Relaxed structures: F-43m CdS(110) on Ia-3d Y3Al5O12(110)

4 cells of CdS(110) on 1 of Y3Al5O12(110), with [1-1-1] along [1-1-1]; the film is strained by +2.2% and +2.2% in the plane and −2.2% along its normal. The learned potential PET-MAD placed the film on the substrate, for up to three pairs of terminations. DFT then relaxed up to 6 Å on each side of the interface, with the rest of the substrate held and the rest of the film rigid, and the same atoms of each slab alone.

The interface (50 Al, 44 Cd, 120 O, 44 S and 30 Y atoms), relaxed in r2SCAN+rVV10:
288
Lattice="10.3752 0 0 -3.4584 9.7819 0 0 0 56" pbc="T T F"
O 2.892 2.296 6.773
O 6.025 1.923 6.872
Y 6.268 4.743 7.127
Al 4.393 2.214 7.539
O -0.396 4.885 7.482
Y 1.126 3.179 7.641
O 2.365 5.058 7.55
O 9.148 1.067 7.768
Al 7.525 1.707 7.861
O 2.607 8.514 7.88
Y 0.945 6.583 7.967
O 4.731 6.338 8.109
O 7.456 6.003 8.22
Al 4.174 7.964 8.175
O 7.617 3.453 8.311
O 4.798 3.785 8.301
O 0.262 8.615 8.845
O 1.243 1.221 8.855
Al -1.569 4.86 8.905
Al 3.474 4.933 8.98
Al 10.16 0.236 9.06
Al 1.756 9.605 9.1
O 5.304 8.722 9.23
O 6.725 1.007 9.322
O 4.188 1.4 9.329
O 2.338 3.563 9.667
O -0.522 6.25 9.73
O 2.372 6.262 9.836
Al 2.487 1.818 9.891
O -0.543 3.616 9.859
O -2.572 8.49 9.923
Y 6.206 6.728 9.966
Al -0.863 7.964 9.995
Y 6.189 3.144 10.126
O 4.669 4.9 10.539
O 7.504 4.935 10.568
O 9.819 0.797 10.774
O 2.14 9.021 10.79
Al 9.49 2.49 11.135
Y 0.882 4.869 11.077
Y 7.756 0.021 11.209
Al 2.604 7.348 11.184
O 2.281 1.379 11.618
O 7.802 2.295 11.606
O 4.287 7.559 11.589
O -0.493 8.421 11.708
Y -2.606 9.163 12.138
Y 4.281 0.581 12.217
O 5.27 2.787 12.186
Al 4.314 4.298 12.154
Al 7.79 5.514 12.19
O 6.797 6.979 12.216
O 0.138 3.12 12.415
O 1.591 6.662 12.415
O 2.621 3.998 12.558
O -0.892 5.784 12.558
O 6.45 0.593 13.079
O 5.654 9.189 13.079
Al 1.729 2.446 13.247
Al 6.917 2.446 13.247
Al 0 7.336 13.247
Al 5.188 7.336 13.247
O 7.383 4.298 13.415
O 4.721 5.483 13.415
O 0.837 0.893 13.936
O 0.892 8.889 13.936
O 3.321 1.771 14.079
O -1.592 8.011 14.079
O 8.508 2.062 14.247
O 3.596 7.72 14.247
Al 9.511 0.611 14.306
Y -0.865 4.28 14.306
Y 2.594 5.502 14.306
Al 2.594 9.171 14.306
O 1.263 3.517 14.768
O 0.467 6.264 14.768
O 6.025 2.625 14.935
O 6.08 7.157 14.935
Y 2.594 0 15.365
Al 4.323 2.446 15.365
Y 6.052 4.891 15.365
Al -2.594 7.336 15.365
O 3.925 4.11 15.794
O 8.18 5.672 15.794
O 9.209 0.083 15.962
O 2.895 9.699 15.962
Y 7.781 1.834 16.424
Al 0.865 3.057 16.424
Al 0.865 6.725 16.424
Y 4.323 7.948 16.424
O -0.837 3.518 16.483
O 2.567 6.264 16.483
O 4.021 1.276 16.651
O -2.292 8.506 16.651
O 1.166 1.358 16.794
O 0.563 8.424 16.794
O 7.054 3.833 17.314
O 5.05 5.949 17.314
Al 0 0 17.482
Al 5.188 0 17.482
Al -1.729 4.891 17.482
Al 3.458 4.891 17.482
O 1.867 3.833 17.65
O -0.138 5.949 17.65
O 6.354 1.358 18.171
O 5.751 8.424 18.171
O 9.209 1.276 18.314
O 2.895 8.506 18.314
Y 2.594 1.834 18.541
Al 6.052 3.057 18.541
O 4.35 3.518 18.482
O 7.754 6.264 18.482
Al 6.052 6.725 18.541
Y -0.865 7.948 18.541
O 4.021 0.083 19.003
O -2.292 9.699 19.003
O -1.263 4.11 19.171
O 2.992 5.672 19.171
Y 7.781 0 19.6
Al -0.865 2.446 19.6
Y 0.865 4.891 19.6
Al 2.594 7.336 19.6
O 0.837 2.625 20.029
O 0.892 7.157 20.029
O 6.45 3.517 20.197
O 5.654 6.264 20.197
Al 4.323 0.611 20.659
O 3.321 2.062 20.718
Y 4.323 4.28 20.659
Y 7.781 5.502 20.659
O -1.592 7.72 20.718
Al -2.594 9.171 20.659
O 8.508 1.771 20.886
O 3.596 8.011 20.886
O 6.025 0.893 21.029
O 6.08 8.889 21.029
O 2.196 4.298 21.55
O -0.467 5.483 21.55
Al 1.729 2.446 21.718
Al 6.917 2.446 21.718
Al 0 7.336 21.718
Al 5.188 7.336 21.718
O 1.263 0.593 21.886
O 0.467 9.189 21.886
O 7.818 4 22.418
O 4.297 5.786 22.395
O 5.318 3.127 22.519
O 6.779 6.669 22.532
O 0.134 2.823 22.739
Y 9.509 0.619 22.789
Al -0.847 4.29 22.799
Al 2.591 5.505 22.773
O 1.605 6.967 22.756
Y 2.596 9.146 22.758
O 7.373 1.365 23.244
O 4.71 8.412 23.267
O 2.607 2.256 23.395
O -0.89 7.548 23.41
Y 2.562 0.009 23.786
Al 4.298 2.484 23.798
Y 6.058 4.88 23.806
Al -2.587 7.342 23.803
O 4.693 0.81 24.206
O -2.99 8.988 24.309
O -0.527 4.846 24.444
O 2.319 4.917 24.397
Al 7.784 1.802 24.904
Al 4.302 7.956 24.932
O 9.485 1.337 24.96
Y 0.894 3.065 24.951
Y 0.987 6.679 25.037
O 2.602 8.455 25.009
O 4.663 3.608 25.087
O 7.522 6.149 25.072
O 4.656 6.254 25.217
O 7.473 3.495 25.27
Al 5.149 0.127 25.811
O 1.644 1.004 25.849
O 0.185 8.792 25.887
Al -1.689 4.889 25.955
Al 3.465 4.868 25.981
Al 0.017 0.036 26.056
O 6.776 0.964 26.116
O 5.282 8.694 26.213
O 2.41 3.437 26.607
O -0.519 3.641 26.701
O 2.285 6.081 26.713
O -0.633 6.336 26.723
Al -1.038 7.995 26.797
Y 6.143 6.617 26.875
O 4.421 1.35 27.028
Y 6.067 3.115 27.016
O -2.648 8.406 27.028
Al 2.697 1.778 27.055
O 4.692 4.788 27.417
O 7.5 4.958 27.42
O 9.825 0.951 27.616
Y 7.902 0.038 27.995
Al 9.316 2.6 27.984
Cd 1.085 4.952 28.015
O 7.624 2.209 28.365
S 2.126 8.621 28.975
S 2.238 1.72 29.264
Cd 8.194 5.767 29.331
Cd 4.608 1.02 29.503
Cd 4.24 4.918 29.515
S 5.791 7.075 29.472
S -0.455 3.919 29.77
Cd 0.771 0.375 30.77
S 5.376 3.03 30.838
S -1.598 7.78 30.834
S 8.623 0.426 30.911
Cd 3.833 7.606 30.874
Cd 7.887 2.834 31.041
S 2.175 5.582 30.956
Cd 0.83 7.767 31.096
S 1.654 1.872 32.858
Cd 4.185 2.064 32.942
Cd 0.904 4.326 32.88
S 1.677 9.376 32.933
S 8.67 4.417 32.98
Cd 7.72 6.817 32.982
S 5.187 6.96 33.058
Cd 4.23 9.322 33.16
Cd 0.792 0.783 34.988
S 8.603 0.827 34.987
Cd 7.709 3.229 34.988
S 5.145 3.273 34.987
S 1.687 5.718 34.987
Cd 4.25 5.674 34.988
Cd 0.792 8.12 34.988
S -1.772 8.164 34.987
S 1.687 2.05 37.013
Cd 4.25 2.006 37.014
Cd 0.792 4.451 37.014
S 8.603 4.495 37.013
S 5.145 6.941 37.013
Cd 7.709 6.897 37.014
Cd 4.25 9.342 37.014
S 1.687 9.386 37.013
Cd 0.792 0.783 39.04
S 8.603 0.827 39.039
Cd 7.709 3.229 39.04
S 5.145 3.273 39.039
S 1.687 5.718 39.039
Cd 4.25 5.674 39.04
Cd 0.792 8.12 39.04
S -1.772 8.164 39.039
S 1.687 2.05 41.065
Cd 4.25 2.006 41.066
Cd 0.792 4.451 41.066
S 8.603 4.495 41.065
S 5.145 6.941 41.065
Cd 7.709 6.897 41.066
Cd 4.25 9.342 41.066
S 1.687 9.386 41.065
Cd 0.792 0.783 43.092
S 8.603 0.827 43.091
Cd 7.709 3.229 43.092
S 5.145 3.273 43.091
S 1.687 5.718 43.091
Cd 4.25 5.674 43.092
Cd 0.792 8.12 43.092
S -1.772 8.164 43.091
S 1.668 2.015 45.144
Cd 4.23 1.969 45.057
Cd 0.772 4.414 45.057
S 8.585 4.46 45.144
S 5.126 6.906 45.144
Cd 7.688 6.86 45.057
Cd 4.23 9.305 45.057
S 1.668 9.351 45.144
S 8.589 0.797 47.099
S 5.13 3.243 47.099
S 1.672 5.688 47.099
S -1.787 8.134 47.099
Cd 0.769 0.744 47.236
Cd 7.685 3.189 47.236
Cd 4.227 5.635 47.236
Cd 0.769 8.08 47.236
Cd 3.997 1.634 48.648
Cd 0.539 4.08 48.648
Cd 7.456 6.525 48.648
Cd 3.997 8.971 48.648
S 1.626 1.949 49.264
S 8.543 4.394 49.264
S 5.085 6.84 49.264
S 1.626 9.285 49.264

The strained slab of F-43m CdS(110) alone (44 Cd and 44 S atoms), relaxed in r2SCAN+rVV10:
88
Lattice="10.3752 0 0 -3.4584 9.7819 0 0 0 33.6" pbc="T T F"
S 1.614 1.973 6.579
S 8.531 4.418 6.577
S 5.072 6.864 6.577
S 1.614 9.31 6.577
Cd 3.983 1.657 7.192
Cd 0.525 4.101 7.192
Cd 7.442 6.547 7.192
Cd 3.983 8.993 7.192
Cd 0.757 0.763 8.607
Cd 7.674 3.209 8.607
Cd 4.215 5.655 8.607
Cd 0.757 8.1 8.607
S 8.576 0.818 8.743
S 5.118 3.263 8.743
S 1.66 5.708 8.743
S -1.799 8.154 8.743
S 1.659 2.033 10.698
S 8.576 4.478 10.699
S 5.118 6.924 10.698
S 1.66 9.369 10.698
Cd 4.22 1.984 10.781
Cd 0.761 4.43 10.781
Cd 7.678 6.875 10.781
Cd 4.22 9.321 10.781
Cd 0.79 0.795 12.747
S 8.602 0.839 12.746
Cd 7.707 3.24 12.747
S 5.144 3.284 12.746
S 1.685 5.73 12.746
Cd 4.249 5.686 12.747
Cd 0.79 8.131 12.747
S -1.773 8.175 12.746
Cd 4.249 2.018 14.773
S 1.685 2.062 14.772
Cd 0.79 4.463 14.773
S 8.602 4.507 14.772
Cd 7.707 6.909 14.773
S 5.144 6.953 14.772
S 1.685 9.398 14.772
Cd 4.249 9.354 14.773
Cd 0.79 0.795 16.799
S 8.602 0.839 16.798
Cd 7.707 3.24 16.799
S 5.144 3.284 16.798
S 1.685 5.73 16.798
Cd 4.249 5.686 16.799
Cd 0.79 8.131 16.799
S -1.773 8.175 16.798
Cd 4.249 2.018 18.825
S 1.685 2.062 18.824
Cd 0.79 4.463 18.825
S 8.602 4.507 18.824
Cd 7.707 6.909 18.825
S 5.144 6.953 18.824
S 1.685 9.398 18.824
Cd 4.249 9.354 18.825
S 8.602 0.839 20.85
S 5.144 3.284 20.85
S 1.685 5.73 20.85
S -1.773 8.175 20.85
Cd 0.79 0.795 20.851
Cd 7.707 3.24 20.851
Cd 4.249 5.686 20.851
Cd 0.79 8.131 20.851
Cd 4.229 1.981 22.816
Cd 0.77 4.426 22.816
Cd 7.687 6.872 22.816
Cd 4.229 9.317 22.816
S 1.667 2.027 22.902
S 8.583 4.472 22.902
S 5.125 6.918 22.902
S 1.667 9.363 22.902
S 8.587 0.809 24.858
S 5.129 3.255 24.858
S 1.67 5.7 24.858
S -1.788 8.146 24.858
Cd 0.767 0.755 24.995
Cd 7.684 3.201 24.995
Cd 4.226 5.646 24.995
Cd 0.767 8.092 24.995
Cd 3.996 1.646 26.407
Cd 0.537 4.092 26.407
Cd 7.454 6.537 26.407
Cd 3.996 8.982 26.407
S 1.625 1.961 27.023
S 8.542 4.406 27.023
S 5.083 6.852 27.023
S 1.625 9.297 27.023
